Relaxed point defects in SrAgTiTaO6 (R3)

Each is one defect in a periodic cell, named by the atoms that it adds and removes. Nearby atoms may have rearranged, and its site needn't be the most stable one. Unless it was free, the lattice is the bulk crystal's, which may come from another functional.

One O vacancy (Ag6O35Sr6Ta6Ti6, charge +2), loosely relaxed in r2SCAN:
59
Lattice="8.3213 1.6014 4.5427 5.5475 -6.4057 -4.5427 -2.7738 8.0072 -4.5427" pbc="T T T"
Ti 2.777 1.657 -9.007
O 4.281 1.131 -7.715
O 4.153 3.738 -5.723
Sr 5.561 -3.252 -5.604
O 6.815 -0.794 -5.599
O 4.12 -0.566 -5.56
Sr 2.703 1.576 -5.648
O 1.32 4.128 -5.609
Ti 2.766 -1.595 -4.499
Ti 8.328 -1.622 -4.518
Ti 5.489 3.388 -4.384
Ag 5.548 0.027 -3.461
O 4.281 2.161 -3.499
O 6.984 2.471 -3.49
O 5.276 -4.794 -3.388
O 7.038 -2.59 -3.411
O 9.796 -2.247 -3.394
Ag 10.995 -0.029 -3.362
O 9.816 2.218 -3.416
O 1.457 2.573 -3.386
O -0.316 4.764 -3.43
O 5.265 4.826 -3.365
Ag 8.305 4.79 -3.403
Ag 8.356 -4.819 -3.295
O 4.272 -2.192 -3.344
O 8.138 -0.061 -3.346
O 2.519 -0.027 -3.343
Ag 2.695 4.829 -3.347
O 1.435 7.094 -3.322
Ta -0.061 6.227 -2.371
Ta 8.304 1.56 -2.292
Ta 5.564 -3.195 -2.223
Ta 11.107 -3.199 -2.232
Ta 2.774 1.597 -2.25
Ta 5.575 6.496 -2.148
Sr 2.855 -1.569 -1.176
O 8.458 3.209 -1.171
O 2.939 3.286 -1.191
O 9.613 -3.939 -1.101
Sr 8.339 -1.556 -1.095
O 11.283 -1.582 -1.109
O 4.138 0.686 -1.131
O 9.663 0.673 -1.117
O 6.87 0.918 -1.086
O 6.861 5.4 -1.143
O 4.087 5.796 -1.066
Sr 2.807 8.015 -1.122
O 5.734 -1.648 -1.008
O 1.358 0.965 -1.023
Sr 5.531 3.169 -1.043
O 5.838 8.024 -1.019
Ti 8.32 4.705 -0.054
Ti 5.57 0.021 0.051
O 9.829 -0.998 1.146
O 7.032 3.795 1.127
O 7.049 -0.569 1.22
O 5.341 1.585 1.17
Ag 8.323 1.602 1.175
O 6.908 2.249 3.425

One Ag vacancy (Ag5O36Sr6Ta6Ti6, charge -1), loosely relaxed in r2SCAN:
59
Lattice="8.3213 1.6014 4.5427 5.5475 -6.4057 -4.5427 -2.7738 8.0072 -4.5427" pbc="T T T"
Ti 2.809 1.613 -9.04
O 4.243 0.955 -7.93
Ta 5.548 0.034 -6.785
O 6.859 -0.973 -5.659
O 1.28 4.165 -5.651
Sr 5.549 -3.207 -5.649
O 4.071 -0.635 -5.63
Sr 2.777 1.607 -5.638
O 5.741 1.605 -5.621
Sr 8.323 1.602 -5.644
O 4.066 3.844 -5.613
Ti 2.782 -1.613 -4.513
Ti 8.308 -1.633 -4.507
Ti 0 3.213 -4.507
Ti 5.548 3.207 -4.531
O 5.332 -4.812 -3.375
O 7.036 -2.539 -3.38
O 4.27 -2.198 -3.375
O 9.826 -2.188 -3.388
O 2.543 -0.012 -3.373
Ag 5.549 -0.006 -3.376
O 8.105 0 -3.389
Ag 11.093 -0.001 -3.376
O 4.29 2.2 -3.381
O 9.83 2.218 -3.384
O 1.516 2.61 -3.388
O 7.05 2.622 -3.379
O -0.207 4.798 -3.377
Ag 2.771 4.808 -3.37
O 5.32 4.791 -3.373
Ag 8.331 4.803 -3.381
O 1.517 7.029 -3.378
Ta 5.577 -3.208 -2.241
Ta 11.079 -3.225 -2.246
Ta 2.776 1.603 -2.221
Ta 8.324 1.604 -2.247
Ta 5.538 6.409 -2.241
O 12.388 -4.156 -1.081
O 9.616 -3.834 -1.082
Sr 2.781 -1.599 -1.103
O 5.737 -1.598 -1.083
Sr 8.322 -1.606 -1.108
O 11.291 -1.577 -1.107
O 4.093 0.628 -1.113
O 9.622 0.632 -1.093
O 1.275 0.954 -1.117
O 6.831 0.961 -1.112
O 2.964 3.225 -1.114
Sr 5.537 3.201 -1.103
O 8.517 3.212 -1.09
O 6.849 5.433 -1.09
O 4.063 5.773 -1.1
O 5.739 8.025 -1.111
Ti 5.523 0.018 0.032
O 7.06 -0.598 1.148
O 9.843 -1.009 1.159
O 5.393 1.594 1.162
Ag 8.318 1.603 1.17
O 7.068 3.828 1.174

One Ti vacancy (Ag6O36Sr6Ta6Ti5, charge -4), loosely relaxed in r2SCAN:
59
Lattice="8.3213 1.6014 4.5427 5.5475 -6.4057 -4.5427 -2.7738 8.0072 -4.5427" pbc="T T T"
O 4.52 1.087 -7.787
Ta 5.61 -0.022 -6.719
Sr 2.777 1.586 -6.066
O 6.782 -1.188 -5.594
O 4.026 -0.563 -5.638
O 4.024 3.752 -5.63
Sr 5.499 -3.51 -5.475
O 5.97 1.543 -5.527
Sr 8.623 1.721 -5.489
O 1.217 4.373 -5.532
Ti 2.773 -1.567 -4.519
Ti 8.295 -1.621 -4.518
Ti 0 3.241 -4.505
Ti 5.543 3.165 -4.543
Ag 8.192 -4.825 -3.471
Ag 8.375 4.745 -3.463
O 4.313 -2.099 -3.399
O 9.816 -2.097 -3.432
O 2.548 -0.011 -3.409
Ag 5.544 -0.005 -3.35
O 4.382 2.172 -3.384
O 1.538 2.677 -3.407
O 5.281 4.748 -3.433
O -0.31 4.795 -3.359
Ag 2.807 4.793 -3.365
O 5.119 -4.681 -3.254
O 7.094 -2.674 -3.326
O 7.969 -0.04 -3.336
O 9.8 1.967 -3.281
O 7.088 2.698 -3.335
O 1.622 6.901 -3.341
Ta 11.067 -3.192 -2.264
Ta 2.763 1.61 -2.294
Ta 5.573 6.39 -2.269
Ta 5.483 -3.173 -2.201
Ta 8.308 1.616 -2.197
O 12.313 -4.048 -1.178
O 11.275 -1.507 -1.177
O 1.4 0.967 -1.199
O 3.98 5.739 -1.176
O 9.538 -3.784 -1.148
Sr 8.324 -1.589 -1.112
O 5.834 -1.537 -1.09
O 4.1 0.582 -1.126
O 3.041 3.179 -1.088
Sr 5.53 3.201 -1.124
O 8.589 3.253 -1.096
O 6.837 5.348 -1.141
O 5.691 7.87 -1.147
O 9.524 0.602 -0.967
O 6.788 1.029 -1.03
Sr 2.532 -1.406 -0.921
Ti 5.532 -0.003 0.046
O 9.885 -1.088 1.139
O 7.098 -0.571 1.112
O 5.226 1.612 1.145
O 7.04 3.808 1.089
Ag 5.582 6.488 1.105
Ag 8.315 1.604 1.459

One Ti vacancy (Ag6O36Sr6Ta6Ti5, charge -3, atomic moments summing to 0.9 μB), loosely relaxed in r2SCAN:
59
Lattice="8.3213 1.6014 4.5427 5.5475 -6.4057 -4.5427 -2.7738 8.0072 -4.5427" pbc="T T T"
O 4.529 1.094 -7.805
Ta 5.621 -0.023 -6.726
Sr 2.777 1.604 -6.091
O 4.062 3.737 -5.679
O 6.799 -1.182 -5.614
O 4.029 -0.565 -5.628
Sr 5.509 -3.434 -5.534
O 5.942 1.543 -5.505
Sr 8.593 1.672 -5.512
O 1.255 4.306 -5.533
Ti 5.552 3.19 -4.603
Ti 8.302 -1.574 -4.493
Ti -0.007 3.221 -4.51
Ag 8.438 4.691 -3.517
O 5.254 4.778 -3.476
O 9.808 -2.068 -3.396
O 2.461 0.003 -3.404
Ag 5.546 0.008 -3.354
O 7.982 -0.012 -3.398
O 4.353 2.194 -3.377
O -0.285 4.823 -3.382
Ag 2.788 4.79 -3.369
O 5.141 -4.637 -3.311
O 7.084 -2.618 -3.306
O 4.28 -2.038 -3.322
O 9.771 2.027 -3.297
O 1.513 2.682 -3.342
O 7.06 2.721 -3.309
O 1.646 6.96 -3.283
Ta 11.064 -3.181 -2.292
Ta 2.814 1.628 -2.337
Ta 5.592 6.357 -2.283
Ta 5.476 -3.138 -2.217
Ta 8.3 1.653 -2.199
O 1.36 0.916 -1.191
O 6.88 5.297 -1.199
O 3.983 5.665 -1.21
O 9.573 -3.795 -1.138
Sr 8.318 -1.582 -1.121
O 11.3 -1.54 -1.122
O 4.087 0.553 -1.134
O 6.778 0.979 -1.082
Sr 5.513 3.196 -1.127
O 5.837 -1.579 -0.989
Sr 2.608 -1.488 -0.951
O 9.548 0.574 -1.026
O 2.991 3.092 -1.011
O 8.597 3.211 -1.039
O 5.734 7.752 -1.025
Ti 11.065 0.036 -0.008
Ti 5.538 0.024 0.052
Ag 2.429 1.541 0.867
O 9.872 -1.06 1.145
O 5.223 1.671 1.082
O 7.021 3.875 1.103
Ag 5.582 6.539 1.099
O 7.141 -0.443 1.196
Ag 8.404 1.519 1.829
O 6.802 2.306 3.295

One Ta vacancy (Ag6O36Sr6Ta5Ti6, charge -5), loosely relaxed in r2SCAN:
59
Lattice="8.3213 1.6014 4.5427 5.5475 -6.4057 -4.5427 -2.7738 8.0072 -4.5427" pbc="T T T"
Ti 2.792 1.639 -9.033
O 4.298 1.066 -7.913
Ta 5.526 0.025 -6.799
O 5.837 1.697 -5.763
O 1.096 4.336 -5.753
O 6.758 -0.949 -5.592
O 4.039 -0.521 -5.613
Sr 8.326 1.59 -5.629
O 3.965 3.77 -5.619
Sr 2.78 1.597 -5.132
Ti 2.83 -1.589 -4.529
Ti 8.315 -1.602 -4.508
Ti -0.009 3.235 -4.538
Ti 5.532 3.189 -4.521
O 2.367 -0.204 -3.483
O 4.512 2.145 -3.474
O 1.421 2.87 -3.506
O 5.258 -4.783 -3.391
O 4.329 -2.09 -3.372
Ag 11.088 -0.004 -3.389
O 9.824 2.094 -3.431
O 7.121 2.688 -3.383
O -0.38 4.833 -3.372
O 5.202 4.798 -3.415
Ag 8.329 4.785 -3.395
O 1.557 6.923 -3.358
O 7.053 -2.581 -3.268
O 9.845 -2.112 -3.329
O 7.944 0.034 -3.346
Ag 5.481 0.054 -3.27
Ag 2.791 4.689 -3.261
Ta 5.511 -3.205 -2.22
Ta 11.122 -3.185 -2.227
Ta 8.364 1.619 -2.229
Ta 5.591 6.372 -2.215
Sr 2.76 -1.224 -1.267
Sr 5.26 2.984 -1.253
Sr 0.298 3.082 -1.274
O 9.655 0.49 -1.223
O 12.329 -4.262 -1.062
O 9.595 -3.712 -1.091
Sr 8.293 -1.594 -1.086
O 11.498 -1.629 -1.101
O 1.151 0.819 -1.077
O 8.651 3.223 -1.114
O 6.677 5.203 -1.11
O 3.984 5.814 -1.094
O 5.797 -1.63 -1.024
O 4.266 0.635 -1.004
O 6.933 1.015 -0.984
O 5.826 7.902 -1.038
O 2.862 3.317 -0.946
Ti 5.55 -0.009 0.058
Ag 2.768 1.608 0.811
O 9.861 -1.154 1.137
O 7.112 -0.558 1.23
Ag 8.393 1.649 1.245
O 7.109 3.732 1.167
O 5.299 1.573 1.254

One Ta vacancy (Ag6O36Sr6Ta5Ti6, charge -4, atomic moments summing to 0.9 μB), loosely relaxed in r2SCAN:
59
Lattice="8.3213 1.6014 4.5427 5.5475 -6.4057 -4.5427 -2.7738 8.0072 -4.5427" pbc="T T T"
Ta 5.543 0.047 -6.794
O 1.116 4.287 -5.779
O 4.019 -0.512 -5.661
O 5.839 1.663 -5.714
O 3.992 3.744 -5.651
O 6.755 -0.979 -5.619
Sr 8.328 1.587 -5.631
Sr 2.772 1.611 -5.09
Ti 2.847 -1.597 -4.541
Ti 8.3 -1.566 -4.486
Ti 5.545 3.19 -4.506
Ti 11.045 3.211 -4.453
Ti -0.018 3.263 -4.528
O 2.366 -0.214 -3.475
O 1.4 2.896 -3.466
O 5.286 -4.769 -3.444
O 4.338 -2.098 -3.393
Ag 11.086 -0.003 -3.382
O 7.976 0.058 -3.382
O 9.86 2.141 -3.387
O 4.509 2.182 -3.443
O 7.139 2.695 -3.365
O 5.206 4.823 -3.44
Ag 8.343 4.793 -3.393
O -0.384 4.89 -3.425
O -1.162 7.577 -3.439
O 7.046 -2.53 -3.253
O 9.834 -2.086 -3.311
Ag 5.45 0.061 -3.259
O 1.582 6.949 -3.321
Ag 2.821 4.618 -3.187
Ta 11.086 -3.189 -2.252
Ta 5.544 -3.206 -2.206
Ta 8.352 1.625 -2.182
Ta 5.589 6.379 -2.232
Sr 2.766 -1.326 -1.268
O 9.652 0.492 -1.222
O 1.14 0.812 -1.155
Sr 5.281 2.996 -1.223
Sr 0.215 3.112 -1.247
O 12.361 -4.278 -1.1
O 9.621 -3.737 -1.08
Sr 8.309 -1.599 -1.077
O 11.467 -1.64 -1.089
O 4.287 0.565 -1.055
O 8.637 3.205 -1.068
O 6.679 5.217 -1.109
O 3.958 5.756 -1.126
O 5.802 -1.672 -0.983
O 6.936 0.993 -0.994
O 5.798 7.891 -0.999
O 2.856 3.241 -0.852
Ti 5.548 -0.023 0.068
Ag 2.616 1.514 0.463
O 9.864 -1.14 1.162
O 5.26 1.604 1.2
O 7.102 3.75 1.18
O 7.122 -0.518 1.251
Ag 8.49 1.755 1.378

One interstitial O atom (Ag6O37Sr6Ta6Ti6, charge -2), loosely relaxed in r2SCAN:
61
Lattice="8.3213 1.6014 4.5427 5.5475 -6.4057 -4.5427 -2.7738 8.0072 -4.5427" pbc="T T T"
Ta 5.528 0.072 -6.724
O 4.011 -0.665 -5.767
O 1.277 4.14 -5.708
Sr 5.557 -3.216 -5.65
O 6.825 -0.979 -5.645
O 5.646 1.594 -5.605
Sr 2.843 1.669 -5.61
Sr 8.288 1.665 -5.64
O 4.098 3.98 -5.535
Ti 0.012 3.231 -4.487
Ti 5.565 3.497 -4.325
O 6.411 5.248 -3.993
O 4.34 -2.193 -3.483
O 2.642 0.09 -3.483
O -1.212 7.416 -3.475
O 5.443 -4.812 -3.371
Ag 8.325 -4.796 -3.361
O 7.094 -2.555 -3.353
Ag 5.569 0.04 -3.41
O 8.116 0.017 -3.408
O 4.337 2.118 -3.378
O 9.864 2.238 -3.351
O 1.534 2.636 -3.401
O 7.056 2.62 -3.382
O -0.17 4.827 -3.444
Ag 8.564 4.828 -3.393
Ag 2.564 4.861 -3.384
O 1.565 7.084 -3.31
O 4.709 4.426 -2.812
Ta 5.588 6.187 -2.414
Ta 5.584 -3.189 -2.286
Ta 2.838 1.635 -2.253
Ta 11.088 -3.193 -2.216
Ta 8.35 1.645 -2.249
O 9.583 -4.074 -1.405
Sr 8.283 -1.535 -1.309
O 5.626 -1.551 -1.159
O 1.263 0.911 -1.211
O 6.847 0.9 -1.171
Sr 2.789 -1.6 -1.068
O 11.214 -1.619 -1.074
O 9.605 0.611 -1.099
O 2.922 3.208 -1.063
O 8.513 3.184 -1.057
O 6.815 5.385 -1.099
O 5.674 7.982 -1.106
O 12.384 -4.132 -1.04
O 4.041 0.677 -1.006
Sr 5.586 3.104 -0.983
O 4.034 5.91 -1.037
Ti 2.838 4.882 -0.053
Ti 5.596 9.503 -0.069
Ti 5.591 -0.017 0.036
Ti 11.048 0.019 0.082
O 7.126 -0.75 1.021
O 5.592 1.572 1.121
O 4.333 4.199 1.091
Ag 5.579 6.425 1.119
Ag 8.346 1.56 1.196
O 7.113 3.862 1.218
O 9.925 -0.667 1.387

One interstitial O atom (Ag6O37Sr6Ta6Ti6, charge -1, atomic moments summing to 0.9 μB), loosely relaxed in r2SCAN:
61
Lattice="8.3213 1.6014 4.5427 5.5475 -6.4057 -4.5427 -2.7738 8.0072 -4.5427" pbc="T T T"
Ta 5.532 0.069 -6.736
O 4.014 -0.688 -5.783
Sr 5.548 -3.197 -5.653
O 1.261 4.13 -5.732
O 6.836 -0.959 -5.633
Sr 2.81 1.649 -5.633
O 5.638 1.594 -5.588
Sr 8.295 1.656 -5.638
O 4.098 3.925 -5.578
Ti 2.737 -1.569 -4.461
Ti 0.012 3.23 -4.507
Ti 5.56 3.373 -4.403
O 6.437 5.13 -3.83
O 4.347 -2.177 -3.476
O 2.655 0.096 -3.489
Ag 8.565 4.886 -3.483
O -1.214 7.441 -3.458
O 5.383 -4.809 -3.39
Ag 8.326 -4.795 -3.379
O 7.102 -2.576 -3.359
Ag 5.569 0.021 -3.397
O 8.142 -0.014 -3.382
O 4.357 2.15 -3.358
O 1.544 2.638 -3.42
O 7.064 2.575 -3.415
O -0.123 4.848 -3.449
O 9.869 2.233 -3.337
Ag 2.54 4.83 -3.337
O 1.572 7.102 -3.298
O 4.676 4.552 -2.975
Ta 5.583 -3.186 -2.277
Ta 5.586 6.278 -2.344
Ta 11.096 -3.199 -2.243
Ta 2.826 1.629 -2.248
Ta 8.346 1.629 -2.247
O 9.577 -4.064 -1.383
Sr 8.313 -1.571 -1.261
O 1.269 0.927 -1.203
O 6.824 0.898 -1.19
Sr 2.799 -1.59 -1.059
O 5.646 -1.586 -1.123
O 9.597 0.615 -1.074
O 2.951 3.229 -1.095
O 8.476 3.185 -1.061
O 6.793 5.396 -1.061
O 5.682 7.992 -1.095
O 12.379 -4.147 -1.046
O 11.176 -1.643 -1.037
O 4.047 0.67 -1.025
Sr 5.572 3.125 -1.034
O 4.046 5.901 -1.039
Ti 5.599 -0.009 0.032
Ti 2.831 4.875 -0.029
Ti 5.583 9.53 -0.045
O 7.155 -0.705 1.021
O 5.582 1.59 1.101
O 4.337 4.191 1.091
Ag 8.347 1.59 1.185
O 7.116 3.888 1.244
Ag 5.583 6.419 1.152
O 9.93 -0.686 1.39

One interstitial Ag atom (Ag7O36Sr6Ta6Ti6, charge +1), loosely relaxed in r2SCAN:
61
Lattice="8.3213 1.6014 4.5427 5.5475 -6.4057 -4.5427 -2.7738 8.0072 -4.5427" pbc="T T T"
Ta 5.521 0.004 -6.771
O 5.596 1.748 -5.833
O 1.228 4.143 -5.712
O 3.991 -0.552 -5.649
Sr 8.279 1.606 -5.642
Sr 2.742 1.656 -5.643
O 6.773 -0.815 -5.473
O 4.036 3.929 -5.53
Ti 8.291 -1.593 -4.461
Ti 2.754 -1.535 -4.527
Ti 5.475 3.15 -4.527
Ti 11.094 3.148 -4.488
Ti -0.019 3.171 -4.428
O 6.98 2.236 -3.557
O -1.272 7.256 -3.522
Ag 8.264 -4.816 -3.375
O 4.338 -2.132 -3.428
Ag 11.073 -0.003 -3.361
O 4.251 2.167 -3.391
O 1.5 2.59 -3.416
O 1.525 6.971 -3.353
O 5.533 -4.881 -3.288
O 7.07 -2.605 -3.343
O 2.525 -0.049 -3.336
Ag 5.525 0.029 -3.349
O 9.801 2.219 -3.341
Ag 2.735 4.795 -3.33
O 5.24 4.76 -3.318
O 8.228 -0.141 -3.222
O -0.127 4.724 -3.25
Ag 7.351 4.185 -2.578
Ta 5.551 -3.175 -2.198
Ta 11.065 -3.215 -2.218
Ta 8.307 1.514 -2.198
Ta 2.725 1.566 -2.224
Ta 5.486 6.416 -2.209
O 11.264 -1.455 -1.288
O 2.821 3.256 -1.152
O 5.645 8.071 -1.173
O 12.389 -4.148 -1.074
Sr 2.726 -1.637 -1.104
O 5.682 -1.558 -1.105
O 1.243 0.949 -1.125
O 6.779 0.981 -1.081
Sr 0.112 3.251 -1.139
O 3.988 5.787 -1.093
O 9.631 -3.805 -0.995
Sr 8.301 -1.643 -1.044
O 9.558 0.62 -0.991
O 4.029 0.701 -1.023
O 8.547 3.138 -1.012
Sr 5.306 3.068 -0.923
O 6.747 5.591 -0.872
Ti 5.522 -0.034 0.067
Ag 11.754 -2.639 0.621
O 7.052 -0.619 1.116
O 4.252 4.078 1.098
O 9.863 -1.094 1.185
O 5.312 1.547 1.238
Ag 8.269 1.589 1.207
O 7.06 3.758 1.157

One interstitial Ag atom (Ag7O36Sr6Ta6Ti6, charge +2, atomic moments summing to 0.9 μB), loosely relaxed in r2SCAN:
61
Lattice="8.3213 1.6014 4.5427 5.5475 -6.4057 -4.5427 -2.7738 8.0072 -4.5427" pbc="T T T"
Ti 2.773 1.573 -9.003
Ta 5.529 -0.003 -6.781
O 5.608 1.735 -5.821
O 1.235 4.17 -5.687
O 3.998 -0.564 -5.648
Sr 2.735 1.636 -5.648
Sr 8.276 1.62 -5.637
O 6.774 -0.821 -5.477
O 4.022 3.953 -5.492
Ti 5.454 3.138 -4.566
Ti 8.278 -1.617 -4.481
Ti 2.78 -1.547 -4.527
Ti 0.012 3.195 -4.403
O 7.01 2.322 -3.53
O 1.505 2.551 -3.454
O -1.264 7.26 -3.515
Ag 8.268 -4.814 -3.37
O 7.069 -2.63 -3.353
O 4.335 -2.161 -3.442
Ag 5.551 0.049 -3.366
O 4.264 2.153 -3.392
O 9.823 2.183 -3.354
O 1.528 6.951 -3.363
O 5.509 -4.885 -3.264
O 2.543 -0.066 -3.318
O 5.321 4.743 -3.299
Ag 2.809 4.793 -3.311
O 8.197 -0.137 -3.235
O -0.143 4.707 -3.243
Ag 7.221 4.173 -2.491
Ta 5.538 -3.164 -2.197
Ta 11.069 -3.218 -2.212
Ta 8.332 1.478 -2.207
Ta 2.724 1.552 -2.229
Ta 5.471 6.493 -2.215
O 11.245 -1.463 -1.268
O 2.809 3.271 -1.187
O 5.649 8.092 -1.179
O 12.393 -4.121 -1.05
Sr 2.731 -1.622 -1.109
Sr 8.32 -1.645 -1.052
O 5.686 -1.535 -1.136
O 1.247 0.959 -1.117
O 6.792 0.985 -1.076
Sr 0.088 3.238 -1.113
O 8.512 3.211 -1.122
O 4.006 5.789 -1.097
O 9.621 -3.821 -1.016
O 4.025 0.711 -1.008
O 9.562 0.666 -0.969
Sr 5.261 3.019 -0.88
O 6.78 5.591 -0.909
Ti 5.514 -0.03 0.05
Ag 11.678 -2.696 0.686
O 7.045 -0.646 1.096
O 7.062 3.756 1.146
O 4.242 4.086 1.104
Ag 5.542 6.355 1.124
O 9.855 -1.085 1.185
O 5.33 1.536 1.25
Ag 8.275 1.627 1.18

One interstitial Sr atom (Ag6O36Sr7Ta6Ti6, charge +2), loosely relaxed in r2SCAN:
61
Lattice="8.3213 1.6014 4.5427 5.5475 -6.4057 -4.5427 -2.7738 8.0072 -4.5427" pbc="T T T"
Ta 5.473 0.044 -6.754
O 5.558 1.745 -5.79
O 1.166 4.072 -5.766
O 4.001 -0.659 -5.632
Sr 2.662 1.587 -5.598
Sr 8.209 1.555 -5.607
O 6.813 -0.75 -5.49
O 3.996 3.964 -5.437
Ag 4.152 -3.849 -4.555
Ti 5.428 3.141 -4.484
Ti 11.071 3.143 -4.472
Ti 8.329 -1.616 -4.439
O 1.499 2.531 -3.489
O -1.314 7.279 -3.474
Ag 8.236 -4.813 -3.375
O 6.987 -2.636 -3.394
Ag 5.534 -0.025 -3.368
O 4.254 2.118 -3.375
O 6.961 2.36 -3.435
O -0.127 4.796 -3.36
O 2.498 -0.053 -3.302
Ag 11.087 -0.012 -3.32
O 9.729 2.247 -3.298
Ag 2.782 4.82 -3.35
O 1.485 7.006 -3.331
O 5.469 -4.968 -3.162
O 4.211 -2.076 -3.235
O 8.255 -0.174 -3.194
O 5.424 4.691 -3.221
Sr 7.919 4.549 -3.076
Ta 11.014 -3.263 -2.249
Ta 5.537 -3.186 -2.162
Ta 2.76 1.518 -2.205
Ta 8.249 1.487 -2.176
Ta 5.454 6.417 -2.162
Sr 0.471 3.426 -1.452
O 10.915 -1.454 -1.285
O 2.877 3.276 -1.225
Sr 2.73 -1.664 -1.051
O 6.743 0.876 -1.089
O 1.198 0.992 -1.097
O 8.274 3.197 -1.109
O 5.668 8.018 -1.082
O 12.282 -4.275 -1.037
O 9.609 -3.84 -0.97
O 5.654 -1.612 -1.038
Sr 8.285 -1.638 -1
O 3.997 0.66 -0.998
Sr 5.448 3.112 -1.045
O 6.781 5.455 -0.996
O 3.999 5.773 -1.047
O 9.514 0.766 -0.886
Ti 5.492 -0.055 0.089
Ti 10.988 0.056 0.075
Ti 8.262 4.765 0.075
O 4.215 3.976 1.036
O 9.818 -1.067 1.22
O 7.02 -0.679 1.157
O 5.331 1.532 1.226
Ag 8.23 1.609 1.252
O 7.05 3.831 1.295

One interstitial Sr atom (Ag6O36Sr7Ta6Ti6, charge +3, atomic moments summing to 0.9 μB), loosely relaxed in r2SCAN:
61
Lattice="8.3213 1.6014 4.5427 5.5475 -6.4057 -4.5427 -2.7738 8.0072 -4.5427" pbc="T T T"
Ta 5.485 0.039 -6.75
O 5.585 1.761 -5.805
O 1.174 4.076 -5.778
O 3.989 -0.609 -5.638
Sr 2.655 1.598 -5.598
Sr 8.226 1.573 -5.603
O 6.8 -0.759 -5.476
O 3.989 3.96 -5.427
Ag 4.118 -3.954 -4.492
Ti 5.445 3.115 -4.482
Ti 11.111 3.097 -4.481
Ti 8.299 -1.594 -4.447
O 1.49 2.526 -3.478
O -1.299 7.294 -3.484
Ag 8.233 -4.805 -3.376
O 7.021 -2.644 -3.366
O 4.256 -2.182 -3.375
Ag 5.488 -0.058 -3.359
O 4.255 2.109 -3.383
O 6.955 2.36 -3.437
O 2.551 -0.076 -3.277
Ag 11.082 -0.019 -3.298
O 9.736 2.24 -3.308
O -0.141 4.789 -3.345
Ag 2.764 4.815 -3.341
O 1.492 6.983 -3.34
O 5.477 -4.94 -3.207
O 8.228 -0.163 -3.199
O 5.402 4.685 -3.214
Sr 7.858 4.544 -3.032
Ta 10.989 -3.26 -2.284
Ta 2.762 1.539 -2.191
Ta 8.243 1.493 -2.182
Ta 5.436 6.402 -2.178
Ta 5.577 -3.192 -2.127
Sr 0.426 3.411 -1.427
O 11.046 -1.459 -1.256
O 2.86 3.287 -1.218
Sr 2.738 -1.668 -1.059
O 5.607 -1.569 -1.112
O 6.75 0.888 -1.073
O 1.201 0.975 -1.116
O 8.29 3.19 -1.106
O 5.636 8.036 -1.114
O 12.296 -4.176 -0.992
O 9.613 -3.816 -0.964
Sr 8.287 -1.627 -1.006
O 3.999 0.704 -0.966
Sr 5.44 3.115 -1.039
O 6.774 5.474 -0.992
O 3.99 5.785 -1.041
O 9.524 0.736 -0.907
Ti 5.489 -0.046 0.087
Ti 10.974 0.088 0.073
Ti 8.259 4.765 0.083
O 7.009 -0.703 1.129
O 4.228 4.023 1.057
O 9.816 -1.065 1.209
O 5.346 1.513 1.265
Ag 8.235 1.611 1.261
O 7.045 3.808 1.263

One interstitial Ti atom (Ag6O36Sr6Ta6Ti7, charge +4), loosely relaxed in r2SCAN:
61
Lattice="8.3213 1.6014 4.5427 5.5475 -6.4057 -4.5427 -2.7738 8.0072 -4.5427" pbc="T T T"
Ti 2.823 1.569 -8.98
O 5.655 1.732 -5.783
O 3.989 -0.523 -5.668
Sr 2.703 1.66 -5.667
O 1.213 4.176 -5.731
O 6.739 -0.858 -5.49
Sr 8.239 1.672 -5.55
O 4.021 4.039 -5.392
Ti 2.901 -1.5 -4.605
Ti 8.245 -1.641 -4.472
Ti 5.419 3.11 -4.535
Ti -0.03 3.178 -4.375
O 4.349 -2.241 -3.52
O 1.479 2.452 -3.527
O -1.223 7.288 -3.509
Ag 11.026 -0.018 -3.359
O 4.266 2.084 -3.421
O 7.056 2.668 -3.385
O 1.567 6.939 -3.359
Ag 8.281 -4.797 -3.343
O 7.094 -2.616 -3.325
Ag 5.557 0.027 -3.348
O 8.124 -0.033 -3.283
O 9.844 2.191 -3.345
O -0.191 4.722 -3.298
Ag 2.741 4.757 -3.315
O 5.587 -4.89 -3.234
O 2.578 -0.168 -3.248
O 5.416 4.557 -3.069
Ti 7.258 4.488 -2.635
Ta 0.049 6.427 -2.273
Ta 11.043 -3.224 -2.226
Ta 5.545 -3.147 -2.167
Ta 2.717 1.516 -2.236
Ta 8.323 1.517 -2.189
Ta 5.356 6.505 -2.166
O 8.33 3.424 -1.375
O 11.221 -1.443 -1.272
O 5.635 -1.477 -1.202
Sr 0.127 3.231 -1.153
O 2.783 3.278 -1.229
O 12.405 -4.148 -1.061
Sr 2.762 -1.622 -1.113
Sr 8.337 -1.613 -1.081
O 1.237 0.941 -1.138
O 6.794 1.017 -1.059
O 3.948 5.818 -1.091
O 5.721 8.034 -1.149
O 9.631 -3.784 -0.968
O 4.013 0.735 -0.977
O 6.701 5.303 -1.013
O 9.535 0.771 -0.895
Sr 5.282 3.04 -0.917
Ti 5.512 0.012 0.026
Ag 11.818 -2.786 0.606
O 7.089 -0.71 1.024
O 4.234 4.109 1.098
Ag 8.289 1.609 1.192
O 7.077 3.741 1.17
O 9.894 -1.553 1.302
O 5.333 1.528 1.268
